Relaxed surfaces of BiNbO4 (Pnna)

Miller indices refer to the conventional cell with roughly a = 5.7 Å, b = 11.8 Å, c = 5.0 Å. A slab's termination, or an adsorbate's site, needn't be the most stable one. Unless it was free, the lattice is the bulk crystal's, which may come from another functional.

A (100) slab with OH added as an adsorbate (16 Bi, 1 H, 16 Nb and 65 O atoms, net moment 1 μB), relaxed in r2SCAN with the first 62 atoms held:
98
Lattice="5.0154 0 0 0 23.4562 0 0 0 25.2576" pbc="T T F"
O 4.421 4.325 5.85
O 4.427 16.06 5.856
O 2.894 1.85 6.166
O 2.898 13.584 6.166
O 4.936 9.139 6.311
O 4.952 20.871 6.321
Bi 1.182 6.038 6.703
Bi 1.188 17.768 6.707
O 2.579 7.618 6.787
O 2.597 19.341 6.777
Bi 1.636 0.38 6.962
Bi 1.64 12.114 6.961
Nb 3.782 3.26 7.084
Nb 3.786 14.993 7.087
O 0.222 2.018 7.648
Nb 3.858 8.747 7.613
Nb 3.864 20.475 7.614
O 0.225 13.749 7.65
O 2.262 4.294 7.799
O 2.264 16.023 7.802
O 3.011 10.577 7.924
O 3.013 22.303 7.922
O 4.867 6.885 8.119
O 4.876 18.616 8.127
O 4.803 4.202 8.777
O 4.805 15.932 8.782
O 2.281 1.271 8.86
O 2.286 13.004 8.86
O 0 9.354 9.254
O 0.001 21.082 9.259
Nb 1.106 2.878 9.387
Nb 1.107 14.607 9.39
O 2.584 19.819 9.445
O 2.585 8.094 9.452
Bi 3.822 5.888 9.836
Bi 3.825 17.619 9.841
Bi 3.587 11.527 9.923
Bi 3.589 23.257 9.923
O 4.967 2.049 10.529
Nb 1.22 8.685 10.497
O 4.966 13.779 10.531
Nb 1.224 20.412 10.497
O 2.362 3.564 10.557
O 2.36 15.298 10.562
O 0.391 6.918 10.89
O 2.013 10.473 10.92
O 0.395 18.646 10.894
O 2.02 22.197 10.923
O 2.903 1.053 11.795
O 4.527 4.605 11.762
O 2.9 12.782 11.796
O 4.523 16.336 11.769
O 4.864 9.433 12.125
O 4.872 21.159 12.128
Nb 3.731 2.821 12.189
O 2.453 7.917 12.159
Nb 3.728 14.548 12.191
O 2.463 19.64 12.155
Bi 1.317 0.027 12.848
Bi 1.079 5.667 12.763
Bi 1.313 11.754 12.848
Bi 1.081 17.391 12.766
O 0.08 13.96 13.239
O 0.023 2.196 13.292
Nb 3.611 8.75 13.297
Nb 3.649 20.46 13.306
O 2.469 3.453 13.414
O 2.515 15.206 13.442
O 4.798 7.169 13.835
O 4.804 18.813 13.834
O 2.277 10.059 13.906
O 2.382 21.835 13.892
O 2.37 12.737 14.558
O 2.127 1.072 14.704
O 0.387 4.723 14.673
O 0.535 16.425 14.801
O 4.866 21.591 14.821
O 4.748 10.167 14.888
O 2.711 7.881 15.037
O 2.74 19.556 15.007
Nb 1.235 2.946 15.082
Nb 1.369 14.595 15.082
Nb 1.257 9.141 15.597
Nb 1.367 20.816 15.611
Bi 4.109 6.291 15.735
Bi 4.224 17.968 15.758
O 0.092 13.461 15.902
Bi 3.683 11.914 15.999
Bi 3.512 0.287 16.12
O 4.888 2.017 16.057
O 2.283 3.513 16.361
O 2.464 14.945 16.384
O 0.371 7.741 16.531
O 0.509 19.416 16.571
O 2.108 22.022 16.738
O 1.899 10.207 16.826
H 2.793 2.09 17.709
O 2.717 1.125 17.822

A (100) slab with OH added as an adsorbate (16 Bi, 1 H, 16 Nb and 65 O atoms, net moment 1 μB), relaxed in r2SCAN with the first 62 atoms held:
98
Lattice="5.0154 0 0 0 23.4562 0 0 0 25.2576" pbc="T T F"
O 4.421 4.325 5.85
O 4.427 16.06 5.856
O 2.894 1.85 6.166
O 2.898 13.584 6.166
O 4.936 9.139 6.311
O 4.952 20.871 6.321
Bi 1.182 6.038 6.703
Bi 1.188 17.768 6.707
O 2.579 7.618 6.787
O 2.597 19.341 6.777
Bi 1.636 0.38 6.962
Bi 1.64 12.114 6.961
Nb 3.782 3.26 7.084
Nb 3.786 14.993 7.087
O 0.222 2.018 7.648
Nb 3.858 8.747 7.613
Nb 3.864 20.475 7.614
O 0.225 13.749 7.65
O 2.262 4.294 7.799
O 2.264 16.023 7.802
O 3.011 10.577 7.924
O 3.013 22.303 7.922
O 4.867 6.885 8.119
O 4.876 18.616 8.127
O 4.803 4.202 8.777
O 4.805 15.932 8.782
O 2.281 1.271 8.86
O 2.286 13.004 8.86
O 0 9.354 9.254
O 0.001 21.082 9.259
Nb 1.106 2.878 9.387
Nb 1.107 14.607 9.39
O 2.584 19.819 9.445
O 2.585 8.094 9.452
Bi 3.822 5.888 9.836
Bi 3.825 17.619 9.841
Bi 3.587 11.527 9.923
Bi 3.589 23.257 9.923
O 4.967 2.049 10.529
Nb 1.22 8.685 10.497
O 4.966 13.779 10.531
Nb 1.224 20.412 10.497
O 2.362 3.564 10.557
O 2.36 15.298 10.562
O 0.391 6.918 10.89
O 2.013 10.473 10.92
O 0.395 18.646 10.894
O 2.02 22.197 10.923
O 2.903 1.053 11.795
O 4.527 4.605 11.762
O 2.9 12.782 11.796
O 4.523 16.336 11.769
O 4.864 9.433 12.125
O 4.872 21.159 12.128
Nb 3.731 2.821 12.189
O 2.453 7.917 12.159
Nb 3.728 14.548 12.191
O 2.463 19.64 12.155
Bi 1.317 0.027 12.848
Bi 1.079 5.667 12.763
Bi 1.313 11.754 12.848
Bi 1.081 17.391 12.766
O 0.077 13.959 13.24
O 0.014 2.188 13.298
Nb 3.611 8.748 13.297
Nb 3.64 20.461 13.303
O 2.456 3.456 13.398
O 2.51 15.212 13.435
O 4.794 7.166 13.834
O 4.812 18.84 13.837
O 2.283 10.064 13.906
O 2.355 21.82 13.887
O 2.368 12.745 14.563
O 2.188 1.065 14.689
O 0.391 4.723 14.682
O 0.521 16.434 14.785
O 4.839 21.684 14.837
O 4.755 10.173 14.886
O 2.712 7.882 15.037
O 2.744 19.572 15.014
Nb 1.27 2.951 15.084
Nb 1.365 14.601 15.081
Nb 1.26 9.139 15.599
Nb 1.351 20.832 15.601
Bi 4.112 6.279 15.739
Bi 4.211 17.973 15.752
O 0.088 13.473 15.908
Bi 3.655 0.297 16.027
Bi 3.688 11.91 15.995
O 4.98 1.958 16.087
O 2.366 3.528 16.291
O 2.453 14.98 16.379
O 0.373 7.742 16.529
O 0.481 19.435 16.557
O 2.07 22.001 16.743
O 1.903 10.206 16.828
O 3.088 0.81 17.95
H 2.46 0.122 18.219

A (100) slab with OH added as an adsorbate (16 Bi, 1 H, 16 Nb and 65 O atoms, net moment 1 μB), relaxed in r2SCAN with the first 62 atoms held:
98
Lattice="5.0154 0 0 0 23.4562 0 0 0 25.2576" pbc="T T F"
O 4.421 4.325 5.85
O 4.427 16.06 5.856
O 2.894 1.85 6.166
O 2.898 13.584 6.166
O 4.936 9.139 6.311
O 4.952 20.871 6.321
Bi 1.182 6.038 6.703
Bi 1.188 17.768 6.707
O 2.579 7.618 6.787
O 2.597 19.341 6.777
Bi 1.636 0.38 6.962
Bi 1.64 12.114 6.961
Nb 3.782 3.26 7.084
Nb 3.786 14.993 7.087
O 0.222 2.018 7.648
Nb 3.858 8.747 7.613
Nb 3.864 20.475 7.614
O 0.225 13.749 7.65
O 2.262 4.294 7.799
O 2.264 16.023 7.802
O 3.011 10.577 7.924
O 3.013 22.303 7.922
O 4.867 6.885 8.119
O 4.876 18.616 8.127
O 4.803 4.202 8.777
O 4.805 15.932 8.782
O 2.281 1.271 8.86
O 2.286 13.004 8.86
O 0 9.354 9.254
O 0.001 21.082 9.259
Nb 1.106 2.878 9.387
Nb 1.107 14.607 9.39
O 2.584 19.819 9.445
O 2.585 8.094 9.452
Bi 3.822 5.888 9.836
Bi 3.825 17.619 9.841
Bi 3.587 11.527 9.923
Bi 3.589 23.257 9.923
O 4.967 2.049 10.529
Nb 1.22 8.685 10.497
O 4.966 13.779 10.531
Nb 1.224 20.412 10.497
O 2.362 3.564 10.557
O 2.36 15.298 10.562
O 0.391 6.918 10.89
O 2.013 10.473 10.92
O 0.395 18.646 10.894
O 2.02 22.197 10.923
O 2.903 1.053 11.795
O 4.527 4.605 11.762
O 2.9 12.782 11.796
O 4.523 16.336 11.769
O 4.864 9.433 12.125
O 4.872 21.159 12.128
Nb 3.731 2.821 12.189
O 2.453 7.917 12.159
Nb 3.728 14.548 12.191
O 2.463 19.64 12.155
Bi 1.317 0.027 12.848
Bi 1.079 5.667 12.763
Bi 1.313 11.754 12.848
Bi 1.081 17.391 12.766
Nb 3.614 8.746 13.293
O 0.071 13.963 13.251
Nb 3.65 20.468 13.306
O 0.034 2.265 13.367
O 2.471 3.434 13.402
O 2.505 15.223 13.426
O 4.82 7.177 13.839
O 4.762 18.802 13.821
O 2.309 10.076 13.898
O 2.424 21.903 13.929
O 2.065 1.093 14.589
O 0.354 4.681 14.626
O 2.372 12.755 14.561
O 0.54 16.45 14.807
O 4.879 21.553 14.798
O 4.788 10.219 14.888
Nb 1.19 2.943 15.134
O 2.738 7.9 15.053
Nb 1.384 14.619 15.086
O 2.744 19.626 15.051
Nb 1.291 9.196 15.611
Nb 1.341 20.859 15.649
Bi 4.157 6.333 15.755
Bi 4.213 17.984 15.753
O 0.109 13.514 15.93
O 4.776 2.289 16.046
Bi 3.706 11.947 15.998
Bi 3.354 0.329 16.061
O 2.277 4.269 16.2
O 2.492 14.991 16.372
O 0.405 7.836 16.559
O 0.493 19.442 16.586
O 1.945 10.273 16.831
O 1.935 22.188 16.77
O 2.098 1.937 16.905
H 2.74 3.819 16.921

A (100) slab (16 Bi, 16 Nb and 64 O atoms), relaxed in HSE06+D4 with the first 62 atoms held:
96
Lattice="5.0154 0 0 0 23.4562 0 0 0 25.2576" pbc="T T F"
O 4.421 4.325 5.85
O 4.427 16.06 5.856
O 2.894 1.85 6.166
O 2.898 13.584 6.166
O 4.936 9.139 6.311
O 4.952 20.871 6.321
Bi 1.182 6.038 6.703
Bi 1.188 17.768 6.707
O 2.579 7.618 6.787
O 2.597 19.341 6.777
Bi 1.636 0.38 6.962
Bi 1.64 12.114 6.961
Nb 3.782 3.26 7.084
Nb 3.786 14.993 7.087
O 0.222 2.018 7.648
Nb 3.858 8.747 7.613
Nb 3.864 20.475 7.614
O 0.225 13.749 7.65
O 2.262 4.294 7.799
O 2.264 16.023 7.802
O 3.011 10.577 7.924
O 3.013 22.303 7.922
O 4.867 6.885 8.119
O 4.876 18.616 8.127
O 4.803 4.202 8.777
O 4.805 15.932 8.782
O 2.281 1.271 8.86
O 2.286 13.004 8.86
O 0 9.354 9.254
O 0.001 21.082 9.259
Nb 1.106 2.878 9.387
Nb 1.107 14.607 9.39
O 2.584 19.819 9.445
O 2.585 8.094 9.452
Bi 3.822 5.888 9.836
Bi 3.825 17.619 9.841
Bi 3.587 11.527 9.923
Bi 3.589 23.257 9.923
O 4.967 2.049 10.529
Nb 1.22 8.685 10.497
O 4.966 13.779 10.531
Nb 1.224 20.412 10.497
O 2.362 3.564 10.557
O 2.36 15.298 10.562
O 0.391 6.918 10.89
O 2.013 10.473 10.92
O 0.395 18.646 10.894
O 2.02 22.197 10.923
O 2.903 1.053 11.795
O 4.527 4.605 11.762
O 2.9 12.782 11.796
O 4.523 16.336 11.769
O 4.864 9.433 12.125
O 4.872 21.159 12.128
Nb 3.731 2.821 12.189
O 2.453 7.917 12.159
Nb 3.728 14.548 12.191
O 2.463 19.64 12.155
Bi 1.317 0.027 12.848
Bi 1.079 5.667 12.763
Bi 1.313 11.754 12.848
Bi 1.081 17.391 12.766
O 0.069 2.234 13.22
O 0.067 13.961 13.221
Nb 3.61 8.745 13.272
Nb 3.615 20.472 13.271
O 2.513 3.48 13.417
O 2.51 15.204 13.421
O 4.777 7.133 13.782
O 4.784 18.863 13.786
O 2.31 10.077 13.88
O 2.315 21.805 13.877
O 2.352 1.025 14.549
O 2.348 12.751 14.55
O 0.505 4.717 14.73
O 0.505 16.444 14.733
O 4.791 10.174 14.85
O 4.799 21.911 14.853
Nb 1.347 2.891 15.036
O 2.748 7.912 15.008
Nb 1.343 14.616 15.039
O 2.753 19.642 15.007
Nb 1.29 9.149 15.556
Nb 1.296 20.882 15.555
Bi 4.156 6.277 15.675
Bi 4.162 18.01 15.678
Bi 3.709 0.193 15.933
O 0.074 1.762 15.852
Bi 3.703 11.917 15.933
O 0.067 13.485 15.851
O 2.404 3.288 16.333
O 2.398 15.007 16.338
O 0.404 7.732 16.446
O 0.411 19.466 16.447
O 1.911 10.196 16.79
O 1.922 21.927 16.789

A (100) slab with OH added as an adsorbate (16 Bi, 1 H, 16 Nb and 65 O atoms, net moment 1 μB), relaxed in HSE06+D4 with the first 62 atoms held:
98
Lattice="5.0154 0 0 0 23.4562 0 0 0 25.2576" pbc="T T F"
O 4.421 4.325 5.85
O 4.427 16.06 5.856
O 2.894 1.85 6.166
O 2.898 13.584 6.166
O 4.936 9.139 6.311
O 4.952 20.871 6.321
Bi 1.182 6.038 6.703
Bi 1.188 17.768 6.707
O 2.579 7.618 6.787
O 2.597 19.341 6.777
Bi 1.636 0.38 6.962
Bi 1.64 12.114 6.961
Nb 3.782 3.26 7.084
Nb 3.786 14.993 7.087
O 0.222 2.018 7.648
Nb 3.858 8.747 7.613
Nb 3.864 20.475 7.614
O 0.225 13.749 7.65
O 2.262 4.294 7.799
O 2.264 16.023 7.802
O 3.011 10.577 7.924
O 3.013 22.303 7.922
O 4.867 6.885 8.119
O 4.876 18.616 8.127
O 4.803 4.202 8.777
O 4.805 15.932 8.782
O 2.281 1.271 8.86
O 2.286 13.004 8.86
O 0 9.354 9.254
O 0.001 21.082 9.259
Nb 1.106 2.878 9.387
Nb 1.107 14.607 9.39
O 2.584 19.819 9.445
O 2.585 8.094 9.452
Bi 3.822 5.888 9.836
Bi 3.825 17.619 9.841
Bi 3.587 11.527 9.923
Bi 3.589 23.257 9.923
O 4.967 2.049 10.529
Nb 1.22 8.685 10.497
O 4.966 13.779 10.531
Nb 1.224 20.412 10.497
O 2.362 3.564 10.557
O 2.36 15.298 10.562
O 0.391 6.918 10.89
O 2.013 10.473 10.92
O 0.395 18.646 10.894
O 2.02 22.197 10.923
O 2.903 1.053 11.795
O 4.527 4.605 11.762
O 2.9 12.782 11.796
O 4.523 16.336 11.769
O 4.864 9.433 12.125
O 4.872 21.159 12.128
Nb 3.731 2.821 12.189
O 2.453 7.917 12.159
Nb 3.728 14.548 12.191
O 2.463 19.64 12.155
Bi 1.317 0.027 12.848
Bi 1.079 5.667 12.763
Bi 1.313 11.754 12.848
Bi 1.081 17.391 12.766
O 0.07 13.963 13.22
O 0.013 2.207 13.275
Nb 3.609 8.751 13.27
Nb 3.653 20.46 13.281
O 2.471 3.441 13.408
O 2.519 15.192 13.432
O 4.784 7.159 13.791
O 4.794 18.803 13.794
O 2.296 10.067 13.878
O 2.406 21.848 13.856
O 2.355 12.736 14.542
O 0.393 4.725 14.65
O 2.106 1.08 14.689
O 0.541 16.431 14.776
O 4.901 21.566 14.785
O 4.774 10.18 14.852
Nb 1.231 2.955 15.037
O 2.731 7.908 15.007
Nb 1.363 14.605 15.048
O 2.758 19.583 14.976
Nb 1.273 9.166 15.552
Nb 1.393 20.843 15.563
Bi 4.119 6.324 15.688
Bi 4.252 18.005 15.719
O 0.082 13.47 15.848
Bi 3.698 11.933 15.948
O 4.875 2.01 16.025
Bi 3.474 0.337 16.112
O 2.254 3.5 16.316
O 2.435 14.942 16.35
O 0.391 7.754 16.457
O 0.548 19.437 16.509
O 2.147 22.068 16.666
O 1.898 10.21 16.784
H 2.722 2.102 17.689
O 2.682 1.138 17.803
